Computed properties of NaAgGe2H6 (Pm)

This crystal was derived from KGeH3 (P21/m; itself a constructed crystal) by replacing 50% of the K by Na in an ordered pattern, then replacing K by Ag.

r2SCAN: meta-GGA DFT (our DFT code), gave the structure
HSE06: hybrid DFT (our DFT code), at the r2SCAN geometry
PBEsol: plane-wave DFT (our DFT code), relaxed for itself

Computing times, on virtual CPUs of a shared AMD EPYC server
Method | k-points | One run
r2SCAN (our DFT code) | 6×5×4 | 75 s on 1 CPU
PBEsol (our DFT code) | 6×5×4 | 41 s on 1 CPU
r2SCAN+D3(BJ) (our DFT code) | 6×5×4 | 36 s on 1 CPU
TASK (VASP) | 6×5×4 | not given
SCAN0 (VASP) | 4×3×3 | not given
HSE06 (our DFT code) | 4×3×3 | 64 s on 1 CPU
One run is the wall time to compute the 10-atom cell from scratch, at fixed geometry with those k-points, plus any analysis of its bands, orbitals and charges, which differs between methods.

An atom moved by 1.5 Å as the cell relaxed, so its bonds may not be those that it was built with. The cell's proportions changed by 33% as it relaxed.

Property | r2SCAN | HSE06 | PBEsol
Band gap (eV) | 2.12 | 2.59 | 1.81
Formation energy (eV/atom) | 0.091 | n/a | 0.094
Volume per atom (Å³) | 14.29 | n/a | 13.78
Mean static permittivity | n/a | n/a | 9.2
Bulk modulus (GPa) | n/a | n/a | 12

In r2SCAN the gap is indirect; the valence edge is mainly Ge p and Ge s. SCAN0 typically makes a semiconductor's gap 0.7 eV too wide. The hybrid SCAN0 in the program VASP disagrees on the band gap, giving 3.39 eV. Local-orbital LDA in the program SIESTA disagrees on the volume per atom, giving 12.71 Å³.

At 0 K, r2SCAN finds a vibration that is very soft or unstable, though PBEsol finds no imaginary vibration at the zone centre. In r2SCAN it is unstable against its elements.

The crystal is monoclinic, Pm (No. 6), with a = 4.639 Å, b = 4.927 Å, c = 6.256 Å, β = 91.5°. Its sites are H 1a (0.563, 0, 0.651), 1b (0.373, 1/2, 0.193), 2c (0.137, 0.228, 0.661), 2c (0.768, 0.261, 0.343); Na 1a (0.246, 0, 0.305); Ag 1b (0.990, 1/2, 0.849); Ge 1a (0.308, 0, 0.812), 1b (0.710, 1/2, 0.182).